Relaxed structures from a DFT study of gaseous [AlI3]2; name: aluminium triiodide dimer

They can include metastable forms and fragments. An ion may have rearranged or come apart. Learned potentials proposed many of the starting structures.

The neutral form of (AlI3)2 (2 Al and 6 I atoms, singlet), relaxed in ωB97X-D3(BJ):
8
pbc="F F F"
Al -1.407 0.013 -0.939
I -3.451 1.341 -1.063
I -1.038 -0.785 1.511
I -0.997 -1.846 -2.462
Al 1.372 0.05 0.99
I 2.686 -1.796 0.092
I 0.653 1.605 -0.97
I 2.183 1.417 2.842

The cation of (AlI3)2 (2 Al and 6 I atoms, charge +1, doublet), relaxed in ωB97X-D3(BJ):
8
pbc="F F F"
Al -1.437 0.414 -0.615
I -3.519 1.517 -1.06
I -1.029 -0.42 1.795
I -0.951 -1.614 -2.064
Al 1.358 -0.059 0.872
I 1.765 -2.07 -0.621
I 0.717 1.832 -0.766
I 3.096 0.399 2.46

The anion of (AlI3)2 (2 Al and 6 I atoms, charge -1, doublet), relaxed in ωB97X-D3(BJ):
8
pbc="F F F"
Al 0.901 0.615 -0.81
I 0.161 2.987 -0.814
I 3.083 0.2 0.304
I 0.61 -0.562 -2.978
Al -0.898 -0.612 0.815
I -0.163 -2.985 0.813
I -3.074 -0.208 -0.314
I -0.621 0.566 2.984
